Relaxed structures: CuInGa4Se8

In CuInGa4Se8, every Cu atom was replaced by Li, Na, Au or Hg. Each began in the structure of CuInGa4Se8, and the atoms and the lattice relaxed within its symmetry.

CuInGa4Se8 (P-42m), relaxed in PBEsol (GPAW):
{"group": "P-42m", "cell": {"a": 5.466, "c": 11.272}, "sites": [["Cu", "1a", 0, 0, 0], ["Ga", "4m", 0, 0.5, 0.2374], ["In", "1b", 0.5, 0.5, 0.5], ["Se", "4n", 0.2179, 0.2179, 0.375], ["Se", "4n", 0.2658, 0.2658, 0.8898]]}

CuInGa4Se8 (P-42m), relaxed in BLYP (SIESTA):
{"group": "P-42m", "cell": {"a": 5.709, "c": 11.933}, "sites": [["Cu", "1a", 0, 0, 0], ["Ga", "4m", 0, 0.5, 0.2379], ["In", "1b", 0.5, 0.5, 0.5], ["Se", "4n", 0.2249, 0.2249, 0.3716], ["Se", "4n", 0.2605, 0.2605, 0.8839]]}

LiInGa4Se8 (P-42m), relaxed in r2SCAN (VASP):
{"group": "P-42m", "cell": {"a": 5.485, "c": 11.799}, "sites": [["Ga", "4m", 0, 0.5, 0.2452], ["In", "1b", 0.5, 0.5, 0.5], ["Li", "1a", 0, 0, 0], ["Se", "4n", 0.2231, 0.2231, 0.3758], ["Se", "4n", 0.2638, 0.2638, 0.8723]]}

LiInGa4Se8 (P-42m), relaxed in BLYP (SIESTA):
{"group": "P-42m", "cell": {"a": 5.69, "c": 12.221}, "sites": [["Ga", "4m", 0, 0.5, 0.2439], ["In", "1b", 0.5, 0.5, 0.5], ["Li", "1a", 0, 0, 0], ["Se", "4n", 0.224, 0.224, 0.3748], ["Se", "4n", 0.2633, 0.2633, 0.8733]]}

NaInGa4Se8 (P-42m), relaxed in r2SCAN (VASP):
{"group": "P-42m", "cell": {"a": 5.485, "c": 12.741}, "sites": [["Ga", "4m", 0, 0.5, 0.2642], ["In", "1b", 0.5, 0.5, 0.5], ["Na", "1a", 0, 0, 0], ["Se", "4n", 0.2227, 0.2227, 0.3851], ["Se", "4n", 0.2646, 0.2646, 0.8441]]}

NaInGa4Se8 (P-42m), relaxed in BLYP (SIESTA):
{"group": "P-42m", "cell": {"a": 5.693, "c": 13.114}, "sites": [["Ga", "4m", 0, 0.5, 0.2616], ["In", "1b", 0.5, 0.5, 0.5], ["Na", "1a", 0, 0, 0], ["Se", "4n", 0.2235, 0.2235, 0.3836], ["Se", "4n", 0.2658, 0.2658, 0.8471]]}

AuInGa4Se8 (P-42m), relaxed in r2SCAN (VASP):
{"group": "P-42m", "cell": {"a": 5.509, "c": 11.741}, "sites": [["Au", "1a", 0, 0, 0], ["Ga", "4m", 0, 0.5, 0.2459], ["In", "1b", 0.5, 0.5, 0.5], ["Se", "4n", 0.2221, 0.2221, 0.3764], ["Se", "4n", 0.2725, 0.2725, 0.8726]]}

AuInGa4Se8 (P-42m), relaxed in BLYP (SIESTA):
{"group": "P-42m", "cell": {"a": 5.722, "c": 12.386}, "sites": [["Au", "1a", 0, 0, 0], ["Ga", "4m", 0, 0.5, 0.2488], ["In", "1b", 0.5, 0.5, 0.5], ["Se", "4n", 0.2235, 0.2235, 0.3774], ["Se", "4n", 0.2707, 0.2707, 0.8675]]}

HgInGa4Se8 (P-42m), relaxed in BLYP (SIESTA) (doubtful: it relaxed to a cell whose proportions differ from the given one's by over 8%):
{"group": "P-42m", "cell": {"a": 5.73, "c": 12.885}, "sites": [["Ga", "4m", 0, 0.5, 0.2405], ["Hg", "1a", 0, 0, 0], ["In", "1b", 0.5, 0.5, 0.5], ["Se", "4n", 0.2202, 0.2202, 0.3577], ["Se", "4n", 0.2804, 0.2804, 0.8761]]}

NaInGa4Se8 (P-42m), held on the lattice of CuInGa4Se8, relaxed in PBEsol (GPAW):
{"group": "P-42m", "cell": {"a": 5.466, "c": 11.272}, "sites": [["Ga", "4m", 0, 0.5, 0.2528], ["In", "1b", 0.5, 0.5, 0.5], ["Na", "1a", 0, 0, 0], ["Se", "4n", 0.211, 0.211, 0.387], ["Se", "4n", 0.2865, 0.2865, 0.8679]]}

NaInGa4Se8 (P-42m), held on the lattice of CuInGa4Se8, relaxed in r2SCAN (VASP):
{"group": "P-42m", "cell": {"a": 5.492, "c": 11.455}, "sites": [["Ga", "4m", 0, 0.5, 0.253], ["In", "1b", 0.5, 0.5, 0.5], ["Na", "1a", 0, 0, 0], ["Se", "4n", 0.2166, 0.2166, 0.3837], ["Se", "4n", 0.2797, 0.2797, 0.8638]]}

NaInGa4Se8 (P-42m), held on the lattice of CuInGa4Se8, relaxed in BLYP (SIESTA):
{"group": "P-42m", "cell": {"a": 5.709, "c": 11.939}, "sites": [["Ga", "4m", 0, 0.5, 0.2527], ["In", "1b", 0.5, 0.5, 0.5], ["Na", "1a", 0, 0, 0], ["Se", "4n", 0.2187, 0.2187, 0.3829], ["Se", "4n", 0.2777, 0.2777, 0.8634]]}
